Relaxed surfaces of As2Se3 (C2/m)

Miller indices refer to the conventional cell with roughly a = 13.6 Å, b = 3.7 Å, c = 9.4 Å, beta = 94.8°. A slab's termination, or an adsorbate's site, needn't be the most stable one. Unless it was free, the lattice is the bulk crystal's, which may come from another functional.

A (100) slab (8 As and 12 Se atoms), relaxed in r2SCAN+rVV10:
20
Lattice="3.7337 0 0 0 9.5025 0 0 0 26.6189" pbc="T T F"
Se 0 5.655 6.941
As 1.867 4.399 8.056
Se 1.867 8.845 8.283
As 0 7.301 9.28
Se 0 2.278 9.584
Se 1.867 5.496 10.204
As 1.867 0.507 10.528
Se 0 8.454 11.525
As 0 3.424 11.71
Se 1.867 2.159 12.843
Se 1.867 6.213 13.776
As 0 4.948 14.909
Se 0 9.42 15.093
As 1.867 7.865 16.091
Se 1.867 2.875 16.415
Se 0 6.094 17.035
As 0 1.071 17.339
Se 1.867 9.029 18.336
As 1.867 3.972 18.563
Se 0 2.717 19.678

A (401) slab (16 As and 24 Se atoms), relaxed in r2SCAN+rVV10:
40
Lattice="3.7337 0 0 -1.8669 20.7235 0 0 0 26.8839" pbc="T T F"
Se 0 1.018 6.914
Se 1.867 4.48 7.131
Se 0 7.745 7.446
As 1.867 0.208 8.381
As 0 3.358 8.597
As 1.867 6.319 8.83
As 0 9.374 9.164
Se 1.867 1.949 10.055
Se 1.867 12.728 10.065
Se 0 5.185 10.321
Se 0 16.206 10.261
Se 1.867 19.413 10.523
Se 1.867 8.56 10.62
As 0 11.918 11.545
As 1.867 15.073 11.716
As 0 18.047 11.989
As 0 0.466 12.163
Se 1.867 3.78 13.237
Se 0 13.68 13.189
Se 0 7.238 13.438
Se 1.867 16.907 13.446
Se 0 20.365 13.647
Se 1.867 10.466 13.695
As 0 2.956 14.721
As 1.867 6.098 14.895
As 0 9.072 15.168
As 1.867 12.228 15.339
Se 0 15.585 16.264
Se 0 4.733 16.361
Se 1.867 7.94 16.623
Se 1.867 18.961 16.563
Se 1.867 1.473 16.829
Se 0 11.417 16.819
As 1.867 14.772 17.72
As 0 17.827 18.053
As 0 0.065 18.287
As 1.867 3.214 18.503
Se 1.867 16.401 19.438
Se 0 19.665 19.753
Se 0 2.404 19.97

A (201) slab (12 As and 18 Se atoms), relaxed in r2SCAN+rVV10:
30
Lattice="3.7337 0 0 -1.8669 12.1582 0 0 0 28.6046" pbc="T T F"
Se 1.865 0.328 6.961
Se 1.866 9.247 7.493
As 1.864 2.346 8.202
Se 0 5.829 8.193
As 1.865 11.46 8.66
As -0.001 8.537 9.202
Se -0.005 1.931 9.817
As 1.866 5.433 9.827
Se -0.002 10.745 10.394
Se 1.866 7.557 10.974
Se -0.001 4.586 12.275
Se 1.867 1.389 12.858
As -0.001 6.715 13.421
Se 1.868 10.158 13.542
As 1.866 3.622 14.044
As 0.001 0.668 14.56
Se 1.865 6.289 15.062
As 0.001 9.732 15.183
Se 0 2.9 15.746
Se 0.001 11.861 16.329
Se 1.868 8.89 17.63
Se 0.002 5.702 18.21
Se 1.871 2.358 18.788
As 1.868 11.015 18.777
As 0.001 7.911 19.403
As 1.869 4.988 19.944
As 0.003 1.943 20.403
Se 0 10.618 20.411
Se 1.868 7.2 21.111
Se 0.002 3.961 21.643

A (40-1) slab (16 As and 24 Se atoms), relaxed in r2SCAN+rVV10:
40
Lattice="3.7337 0 0 1.8669 19.659 0 0 0 31.394" pbc="T T F"
Se 3.734 9.922 6.958
As 1.867 8.379 7.569
Se 1.867 12.335 9.328
As 3.734 10.523 9.776
Se 1.867 8.523 9.924
Se 3.734 18.75 10.187
As 1.867 17.192 10.816
Se 3.734 14.665 11.538
As 1.867 12.683 11.816
Se 3.734 10.877 12.249
Se 3.734 1.651 12.546
As 3.734 19.512 12.947
Se 1.867 17.501 13.206
Se 1.867 8.078 13.588
As 3.734 15.025 13.932
As 3.734 6.5 14.189
Se 1.867 13.462 14.579
Se 1.867 3.961 14.811
As 3.734 1.963 15.056
Se 1.867 0.16 15.452
Se 3.734 10.586 15.942
As 1.867 8.783 16.338
Se 3.734 6.785 16.583
Se 1.867 16.943 16.815
As 1.867 4.246 17.205
As 3.734 15.38 17.462
Se 3.734 2.668 17.806
Se 1.867 12.903 18.188
As 3.734 10.893 18.447
Se 1.867 9.095 18.848
Se 3.734 19.528 19.145
As 1.867 17.722 19.578
Se 3.734 15.74 19.856
As 1.867 13.213 20.578
Se 3.734 11.655 21.207
Se 3.734 2.223 21.47
As 1.867 0.223 21.618
Se 1.867 18.07 22.066
As 3.734 2.367 23.825
Se 1.867 0.824 24.436

A (101) slab (12 As and 18 Se atoms), relaxed in r2SCAN+rVV10:
30
Lattice="3.7337 0 0 0 17.2888 0 0 0 26.7477" pbc="T T F"
Se 1.867 16.136 6.911
As 1.867 1.141 7.495
Se 0 13.207 8.426
As 0 15.673 8.841
Se 0 1.237 9.156
Se 1.867 10.178 10.187
As 1.867 13.071 10.276
Se 0 4.612 10.692
Se 1.867 15.54 10.707
As 0 6.914 11.281
As 0 10.332 11.863
Se 1.867 1.68 12.244
Se 0 12.712 12.265
As 1.867 4.145 12.626
Se 1.867 7.016 12.942
Se 0 15.995 13.806
As 0 1.578 14.122
Se 0 4.042 14.504
Se 1.867 10.299 14.482
As 1.867 12.678 14.885
As 1.867 16.097 15.467
Se 0 7.471 16.041
Se 1.867 1.11 16.056
As 0 9.94 16.472
Se 0 12.833 16.56
Se 1.867 4.485 17.592
As 1.867 7.338 17.907
Se 1.867 9.804 18.321
As 0 4.582 19.252
Se 0 6.875 19.837
